Relaxed surfaces of La5Cr5O14 (C2/c)

Miller indices refer to the conventional cell with roughly a = 18.3 Å, b = 5.5 Å, c = 13.3 Å, beta = 119.2°. A slab's termination, or an adsorbate's site, needn't be the most stable one. Unless it was free, the lattice is the bulk crystal's, which may come from another functional.

A (11-4) slab (40 Cr, 40 La and 112 O atoms, net moment 4 μB), relaxed in r2SCAN+U:
192
Lattice="9.5904 0 0 3.0633 22.5033 0 0 0 26.4196" pbc="T T F"
O 4.867 16.393 8.078
O 9.051 17.054 8.112
O 4.926 2.962 8.243
O 9.171 3.599 8.212
O 1.603 7.41 8.161
O 2.771 12.629 8.168
O 5.995 21.702 8.159
O 5.966 8.167 8.299
O 11.319 20.819 8.277
Cr 3.85 17.821 8.873
Cr 7.089 13.351 8.952
La 10.052 19.022 9.028
O 8.854 0.876 9.135
La 10.293 5.509 9.127
La 3.81 7.83 9.093
O 2.403 9.875 9.09
Cr 3.756 11.29 9.138
O 5.335 12.394 9.115
O 8.847 14.321 9.092
La 3.977 14.508 9.094
Cr 10.1 15.836 9.129
La 6.943 16.788 9.076
O 8.594 21.304 9.085
La 3.882 21.407 9.081
La 4.034 1.04 9.173
Cr 0.595 2.313 9.192
La 7.076 3.336 9.199
O 2.194 3.438 9.157
Cr 6.989 6.801 9.246
Cr 10.369 8.79 9.192
La 7.056 9.987 9.22
La 10.378 12.439 9.233
O 11.608 17.144 9.208
O 5.275 19.185 9.244
Cr 6.878 20.356 9.173
Cr 10.338 22.218 9.183
Cr 3.977 4.277 9.267
O 5.545 5.452 9.346
O 8.56 8.002 9.316
O 3.003 5.786 10.148
O 9.519 10.369 10.132
O 7.877 18.84 10.128
O 1.807 0.971 10.215
O 6.312 1.219 10.153
O 4.893 9.942 10.225
O 11.336 14.562 10.225
O 6.229 14.789 10.235
O 8.077 5.479 10.313
O 7.581 12.242 10.699
O 9.478 2.961 10.812
O 1.286 7.969 10.816
O 3.075 11.964 10.751
O 9.408 16.417 10.753
O 4.407 16.937 10.819
O 6.411 21.084 10.833
O 10.732 21.436 10.835
O 4.413 3.439 10.902
La 8.477 14.444 11.737
La 11.835 16.77 11.743
O 10.347 18.794 11.662
O 3.738 21.349 11.65
O 0.816 5.333 11.78
Cr 2.314 6.585 11.822
O 3.781 7.88 11.783
Cr 5.478 8.833 11.797
O 7.269 9.685 11.75
Cr 8.669 11.11 11.796
La 5.416 12.278 11.777
O 10.052 12.548 11.838
Cr 8.602 17.877 11.776
La 5.485 18.983 11.817
Cr 11.818 20.096 11.797
La 8.684 0.948 11.874
La 2.199 3.239 11.852
Cr 8.674 4.423 11.885
La 5.52 5.492 11.905
La 8.776 7.758 11.909
La 2.342 9.991 11.87
Cr 2.208 13.488 11.887
O 3.931 14.39 11.894
Cr 5.426 15.651 11.853
O 6.919 16.908 11.872
La 8.593 21.328 11.923
Cr 5.377 22.411 11.867
O 3.979 0.927 12.042
Cr 5.491 2.163 11.976
O 6.957 3.473 11.956
O 1.337 1.226 12.91
O 6.429 14.295 12.948
O 3.313 18.842 12.903
O 7.824 19.275 12.906
O 6.528 0.86 13.046
O 3.371 5.33 12.952
O 7.919 5.829 13.024
O 9.749 9.956 13.028
O 4.62 10.308 12.985
O 1.511 7.405 13.434
O 5.972 7.758 13.392
O 7.802 11.884 13.395
O 9.193 16.853 13.373
O 9.293 3.419 13.471
O 2.759 12.383 13.467
O 4.794 16.487 13.51
O 10.96 20.942 13.514
O 5.881 21.375 13.516
Cr 10.231 15.551 14.444
O 11.743 16.786 14.378
O 8.803 0.805 14.548
O 2.199 3.323 14.525
Cr 3.922 4.225 14.533
La 3.789 7.722 14.549
La 6.945 9.956 14.511
La 10.202 12.222 14.514
Cr 7.047 13.29 14.535
O 8.764 14.24 14.464
La 7.037 16.766 14.546
La 10.192 18.889 14.497
Cr 0.705 2.062 14.567
O 5.669 5.165 14.581
La 10.305 5.436 14.643
Cr 7.052 6.603 14.623
Cr 10.243 8.88 14.623
O 2.35 9.834 14.636
Cr 3.817 11.129 14.597
O 5.314 12.38 14.64
La 3.932 14.475 14.568
Cr 3.817 17.806 14.553
Cr 6.966 20.12 14.622
La 3.709 21.234 14.603
Cr 10.182 22.34 14.643
La 3.886 0.943 14.676
La 7.244 3.27 14.683
O 8.453 8.028 14.669
O 5.456 18.867 14.769
O 8.438 21.423 14.758
O 11.308 14.274 15.518
O 1.724 0.776 15.6
O 4.845 9.744 15.603
O 6.243 14.753 15.608
O 8.053 18.781 15.585
O 2.783 19.133 15.587
O 6.313 1.297 15.666
O 8.14 5.472 15.721
O 3.056 5.749 15.669
O 7.644 12.234 16.107
O 9.492 2.925 16.185
O 4.385 3.151 16.194
O 1.238 7.771 16.195
O 4.324 16.742 16.204
O 6.203 7.344 16.288
O 3.128 11.928 16.272
O 9.41 16.494 16.266
O 10.907 21.377 16.292
O 7.161 9.712 17.103
O 10.177 12.261 17.074
O 4.113 0.569 17.211
La 5.343 5.275 17.187
La 8.665 7.726 17.199
Cr 5.353 8.923 17.228
Cr 8.732 10.912 17.174
Cr 2.154 13.436 17.152
La 8.645 14.377 17.22
Cr 5.536 15.401 17.228
La 11.688 16.674 17.247
Cr 8.447 17.999 17.237
Cr 11.907 19.861 17.247
O 3.919 21.031 17.176
La 8.778 0.926 17.344
Cr 5.622 1.878 17.29
La 2.154 3.206 17.326
O 6.874 3.392 17.328
O 0.795 5.319 17.305
Cr 2.375 6.423 17.281
O 3.727 7.839 17.33
La 2.321 9.883 17.327
La 5.428 12.205 17.292
O 3.937 14.275 17.263
O 6.867 16.837 17.285
La 5.313 18.81 17.339
O 10.19 18.913 17.335
La 8.732 21.195 17.391
Cr 8.633 4.362 17.468
Cr 5.344 22.396 17.547
O 9.755 9.547 18.121
O 7.465 19.398 18.142
O 6.55 14.114 18.208
O 10.796 14.751 18.176
O 6.67 0.659 18.308
O 1.264 1.321 18.341
O 3.36 5.084 18.252
O 4.528 10.304 18.259
O 3.2 18.514 18.261

A (001) slab (20 Cr, 20 La and 56 O atoms), relaxed in r2SCAN+U with the first 38 atoms held:
96
Lattice="9.5904 0 0 3.1954 10.6005 0 0 0 27.19" pbc="T T F"
O 6.724 2.487 11.633
O 8.322 7.787 11.633
La 2.512 5.016 11.919
O 7.045 5.29 11.893
La 4.109 10.316 11.919
O 8.643 10.59 11.893
O 1.855 2.688 11.958
O 3.453 7.988 11.958
Cr 7.237 0.707 12.322
Cr 8.835 6.008 12.322
O 9.041 1.416 12.789
O 10.639 6.717 12.789
La 4.03 1.673 13.038
O 4.758 3.985 13.018
O 9.319 4.213 13.004
La 5.628 6.973 13.038
O 6.356 9.285 13.018
O 10.916 9.514 13.004
Cr 0.799 2.65 13.595
Cr 2.397 7.95 13.595
O 1.869 1.087 14.186
O 6.43 1.315 14.172
La 7.158 3.627 14.152
O 3.467 6.387 14.186
O 8.028 6.615 14.172
La 8.756 8.927 14.152
O 2.147 3.884 14.401
O 3.745 9.184 14.401
Cr 3.951 4.593 14.868
Cr 5.549 9.893 14.868
O 9.333 2.613 15.232
O 10.931 7.913 15.232
O 4.143 0.01 15.297
La 8.677 0.284 15.271
O 5.741 5.31 15.297
La 10.274 5.585 15.271
O 4.464 2.813 15.557
O 6.062 8.114 15.557
O 9.089 6.75 8.09
Cr 9.119 8.639 8.072
O 3.409 1.554 8.444
O 4.96 6.828 8.46
La 4.082 4.71 8.625
La 5.557 10.106 8.648
Cr 10.52 5.622 8.856
O 10.318 9.866 8.876
O 7.782 1.888 8.961
Cr 8.751 0.268 9.185
O 7.739 9.336 9.208
O 6.243 4.253 9.362
La 5.666 1.26 9.527
O 1.929 4.003 9.468
La 7.147 6.454 9.564
O 3.504 9.285 9.599
O 0.784 1.267 9.729
O 2.311 6.654 9.75
Cr 2.481 2.198 10.089
Cr 4.071 7.48 10.102
O 9.344 5.455 10.544
O 4.196 2.959 10.605
La 8.889 3.08 10.627
O 5.789 8.217 10.643
La 10.613 8.351 10.81
O 2.989 0.388 10.865
O 4.551 5.705 10.903
Cr 5.643 4.088 11.242
Cr 7.231 9.362 11.242
Cr 5.555 1.238 15.948
Cr 7.143 6.512 15.948
O 8.235 4.896 16.287
O 9.797 10.212 16.325
La 2.173 2.25 16.38
O 6.997 2.383 16.547
O 3.442 5.145 16.646
La 3.896 7.521 16.563
O 8.59 7.641 16.585
Cr 8.715 3.121 17.088
Cr 10.305 8.402 17.101
O 10.475 3.947 17.44
O 12.002 9.333 17.461
O 9.282 1.316 17.591
La 5.639 4.146 17.626
O 10.857 6.598 17.722
La 7.12 9.34 17.663
O 6.543 6.348 17.828
O 5.047 1.264 17.981
Cr 4.034 10.333 18.005
O 5.004 8.712 18.229
O 2.467 0.735 18.314
Cr 2.266 4.978 18.334
La 7.229 0.495 18.542
La 8.703 5.89 18.565
O 7.826 3.772 18.73
O 9.376 9.047 18.746
Cr 3.667 1.962 19.118
O 3.697 3.851 19.1

A (101) slab (30 Cr, 30 La and 84 O atoms), relaxed in r2SCAN+U:
144
Lattice="5.5358 0 0 0 27.4537 0 0 0 27.2805" pbc="T T F"
O 5.27 2.806 7.831
O 3.057 4.837 7.762
O 3.074 16.552 7.803
O 5.25 18.707 7.754
La 2.85 18.861 8.019
La 5.431 5.131 8.103
La 5.471 21.771 8.128
La 2.912 2.578 8.173
La 5.395 16.32 8.171
O 1.309 23.174 9.298
O 1.317 6.608 9.407
O 1.324 20.404 9.37
O 1.409 17.68 9.618
Cr 2.726 21.809 9.577
O 1.543 1.243 9.736
O 1.366 3.928 9.662
Cr 2.746 5.328 9.692
O 1.229 15.011 9.692
Cr 5.535 19.008 9.723
O 4.09 20.335 9.72
O 4.258 23.044 9.717
Cr 0.044 2.49 9.783
O 4.267 6.541 9.823
Cr 0.06 8.021 9.843
O 1.378 9.383 9.797
Cr 2.734 16.238 9.776
Cr 2.772 10.728 9.92
Cr 0.003 13.471 9.878
Cr 0.032 24.534 9.934
O 4.134 1.192 9.994
O 4.134 3.882 10.034
O 4.159 9.318 10.035
O 4.18 14.937 9.968
O 4.177 17.62 10.028
Cr 2.791 27.191 9.974
O 1.443 12.193 10.052
O 4.177 12.105 10.165
O 1.372 25.892 10.215
O 4.159 25.814 10.272
La 0.053 10.667 11.52
La 2.785 13.522 11.532
La 2.8 8.004 11.588
La 2.774 24.373 11.648
La 0.013 27.337 11.602
O 0.316 2.547 11.731
O 2.467 5.371 11.673
O 0.267 7.766 11.718
O 2.557 10.549 11.733
O 2.451 16.297 11.719
La 0.007 16.382 11.75
O 0.302 19.061 11.673
O 2.453 21.617 11.723
O 0.261 24.033 11.706
La 2.773 2.685 11.751
La 0.023 5.288 11.76
La 2.753 19.059 11.822
La 5.514 21.672 11.849
O 4.407 26.013 13.291
O 3.93 1.302 13.385
O 4.44 9.577 13.417
O 3.931 12.325 13.368
O 4.39 15.05 13.377
O 4.341 4.064 13.51
Cr 0.007 13.435 13.525
O 3.939 17.785 13.524
O 3.903 23.264 13.494
Cr 2.786 27.118 13.533
Cr 0 2.463 13.64
O 3.918 6.849 13.649
Cr 2.824 10.69 13.603
Cr 2.768 16.19 13.64
O 4.319 20.496 13.565
Cr 5.524 24.409 13.599
O 1.618 25.531 13.631
Cr 2.75 5.262 13.748
Cr 0.011 7.971 13.682
O 1.217 11.884 13.715
Cr 2.712 21.69 13.678
O 1.194 0.863 13.771
O 1.633 9.116 13.787
O 1.596 14.595 13.757
Cr 5.529 18.946 13.756
O 1.606 3.624 13.895
O 1.146 17.33 13.904
O 1.605 20.055 13.913
O 1.096 22.803 13.864
O 1.129 6.367 13.99
La 0.022 10.708 15.431
La 2.763 2.241 15.529
O 5.22 2.379 15.55
La 2.783 13.321 15.459
La 5.529 15.999 15.531
O 2.979 21.831 15.547
La 5.513 27.092 15.52
La 2.762 8.007 15.632
O 5.275 8.347 15.574
O 3.083 10.763 15.558
O 5.234 13.319 15.607
O 3.085 16.083 15.562
O 5.269 24.614 15.562
O 3.069 27.009 15.607
La 5.523 5.043 15.678
La 2.751 18.858 15.749
La 2.736 24.376 15.693
La 5.483 21.713 15.761
O 1.377 6.566 17.009
O 4.164 6.488 17.066
O 1.359 20.275 17.116
O 1.402 1.044 17.246
O 4.093 20.187 17.229
O 1.377 23.062 17.245
O 1.402 3.734 17.287
Cr 2.745 5.189 17.307
Cr 5.503 7.846 17.347
O 1.359 14.76 17.252
O 1.356 17.443 17.313
Cr 5.533 18.909 17.403
Cr 2.763 21.652 17.361
Cr 5.476 24.36 17.438
Cr 5.492 2.436 17.498
O 3.993 3.684 17.545
Cr 2.802 16.142 17.504
O 4.158 22.997 17.484
O 1.269 25.839 17.458
O 4.17 0.998 17.618
O 1.278 9.336 17.564
O 1.445 12.045 17.56
Cr 0.001 13.372 17.558
O 4.306 17.369 17.589
Cr 2.79 27.052 17.589
Cr 2.81 10.571 17.703
O 4.127 14.7 17.663
O 4.212 11.977 17.91
O 4.219 25.772 17.873
O 4.226 9.206 17.983
La 2.623 2.349 19.107
La 0.141 16.06 19.109
La 0.065 10.609 19.153
La 0.105 27.249 19.178
La 2.685 13.519 19.261
O 0.266 2.12 19.45
O 2.479 0.089 19.519
O 0.286 13.673 19.526
O 2.462 15.828 19.477

A (510) slab (40 Cr, 40 La and 112 O atoms, net moment 4 μB), relaxed in r2SCAN+U with the first 78 atoms held:
192
Lattice="13.2737 0 0 -4.5251 15.9804 0 0 0 26.5705" pbc="T T F"
O 10.05 7.22 11.512
O 1.162 10.418 11.477
O 1.09 0.751 11.627
O 5.6 3.999 11.571
O 5.395 13.511 11.635
Cr 2.318 8.831 11.825
Cr 8.955 8.835 11.827
La 0.987 15.205 11.845
Cr 0.032 2.389 11.923
La 3.346 2.403 11.886
Cr 6.669 2.383 11.92
La 9.983 2.408 11.889
La 1.179 5.588 11.917
Cr 4.493 5.602 11.88
La 7.815 5.583 11.914
Cr 11.13 5.608 11.883
La 5.65 8.752 11.95
La -3.318 11.995 11.907
Cr 0 11.986 11.901
La 3.318 11.976 11.896
Cr 6.637 11.986 11.901
La 7.623 15.219 11.853
La -0.987 8.767 11.958
Cr -2.318 15.14 11.978
Cr 4.318 15.137 11.976
O -1.075 3.992 12.231
O 3.435 7.24 12.175
O 7.878 10.46 12.168
O 7.748 0.771 12.291
O -1.162 13.554 12.326
O 12.093 1.343 13.046
O 7.799 13.137 13.047
O 3.349 4.52 13.067
O -1.037 6.677 13.117
O 3.414 9.911 13.066
O 3.284 0.267 13.215
O 7.727 3.458 13.19
O 7.813 7.664 13.157
O -0.931 10.852 13.183
O 5.456 1.933 13.387
O 9.986 5.121 13.414
O 10.071 9.327 13.381
O 1.241 12.518 13.356
O 1.112 2.874 13.505
O 5.562 6.108 13.453
O 1.176 8.265 13.504
O 5.706 11.442 13.524
O 5.475 15.628 13.524
O 1.162 15.212 14.244
O 5.6 8.793 14.339
O -3.223 12.014 14.28
O 9.921 2.325 14.403
O 1.09 5.545 14.395
La -1.125 4.033 14.621
La 5.512 4.018 14.612
Cr 4.493 10.396 14.648
Cr 2.318 13.626 14.593
Cr 8.955 13.629 14.595
La 1.207 0.809 14.675
Cr 4.525 0.799 14.669
La 7.843 0.79 14.664
Cr 11.162 0.799 14.669
Cr 2.207 3.954 14.745
Cr 8.843 3.95 14.744
Cr 0.032 7.183 14.691
La 3.346 7.197 14.654
Cr 6.669 7.177 14.687
La 9.983 7.202 14.657
Cr -2.144 10.402 14.651
La 1.179 10.382 14.685
La 7.815 10.377 14.682
La 5.65 13.546 14.717
La -0.987 13.561 14.726
O 3.435 12.034 14.943
O 7.878 15.254 14.936
O -1.075 8.786 14.999
O 3.363 2.367 15.094
O 7.748 5.565 15.058
O 5.813 11.509 8.127
O 0.675 12.507 8.139
O 5.935 1.929 8.16
O 0.837 2.862 8.198
O 5.254 6.055 8.157
O 1.395 8.273 8.173
O -3.071 14.629 8.193
O 5.135 15.652 8.192
O 9.552 9.246 8.253
O 10.081 2.443 8.76
O 1.143 5.568 8.826
O 1.097 15.226 8.808
La 3.342 7.191 8.962
O 5.395 8.66 9.04
La 7.774 0.739 9.078
Cr 4.653 0.881 9.14
La -0.979 3.88 9.132
La 1.043 10.407 9.067
Cr 4.345 10.361 9.109
La 7.565 10.431 9.058
O 9.821 11.947 9.067
La -1.197 13.552 9.076
La 1.181 0.73 9.186
Cr 10.931 0.715 9.151
Cr 2.106 3.927 9.185
La 5.574 3.979 9.169
Cr 9.035 4.011 9.165
O 7.854 5.609 9.233
Cr 6.487 7.092 9.179
Cr 0.182 7.229 9.202
La 9.893 7.28 9.191
Cr -2.414 10.297 9.249
Cr 1.946 13.518 9.176
La 5.42 13.485 9.161
Cr 8.915 13.642 9.229
O 3.386 2.424 9.326
O 7.709 15.227 9.317
O -1.156 8.727 9.433
O 3.171 11.987 9.399
O -1.09 6.038 10.226
O 7.527 12.603 10.22
O -1.188 15.726 10.194
O 12.263 1.865 10.285
O 3.401 5.083 10.256
O 7.825 8.247 10.271
O 7.797 2.854 10.355
O -1.212 11.404 10.437
O 3.204 14.619 10.38
O 9.962 4.553 10.716
O 1.011 13.137 10.731
O 10.095 0.334 10.786
O 5.446 1.339 10.78
O 1.248 3.476 10.804
O 5.804 6.591 10.837
O 1.07 7.682 10.792
O 5.452 10.859 10.889
O -3.539 14.095 10.864
O 12.347 1.926 15.682
O -1.279 6.194 15.733
O 3.539 14.67 15.706
O 3.455 5.103 15.778
O 3.277 9.309 15.767
O -0.921 11.446 15.79
O 7.704 12.451 15.784
O -1.011 15.629 15.839
O 7.836 8.232 15.854
O 5.737 1.381 16.134
O 10.001 9.931 16.216
O -3.204 14.147 16.191
O 9.973 4.538 16.299
O 5.615 6.747 16.345
O 1.124 7.702 16.315
O 5.536 10.92 16.285
O 10.271 0.182 16.35
O 1.188 13.039 16.376
O 5.681 4.058 17.137
O 1.354 0.798 17.171
O 1.139 10.361 17.245
Cr 6.939 2.488 17.321
O 9.944 7.176 17.338
O 5.565 13.538 17.253
Cr 4.359 15.123 17.342
La 7.905 5.505 17.379
Cr 4.343 5.556 17.369
Cr 11.312 5.693 17.392
La -1.049 8.806 17.401
Cr 8.764 8.774 17.405
Cr 2.419 8.858 17.386
La 5.504 8.905 17.438
Cr -0.128 11.904 17.431
La 3.344 12.055 17.385
Cr 6.868 12.07 17.42
Cr -1.946 15.247 17.395
La 7.853 15.28 17.409
O 7.977 0.838 17.504
Cr 0.18 2.424 17.462
La 3.482 2.378 17.504
La 10.234 2.354 17.512
O -0.87 4.125 17.53
La -3.249 12.046 17.492
La 1.197 15.214 17.494
La 1.183 5.594 17.609
O 3.382 7.217 17.745
O 7.717 10.342 17.81
O -1.097 13.54 17.763
O 8.247 3.539 18.317
O 3.85 0.278 18.432
O 11.985 1.276 18.443
O 3.13 4.512 18.398
O -0.729 6.73 18.414
O 3.688 9.923 18.372
O -1.41 10.856 18.411
O 8.138 13.113 18.379
O 3.071 14.136 18.378
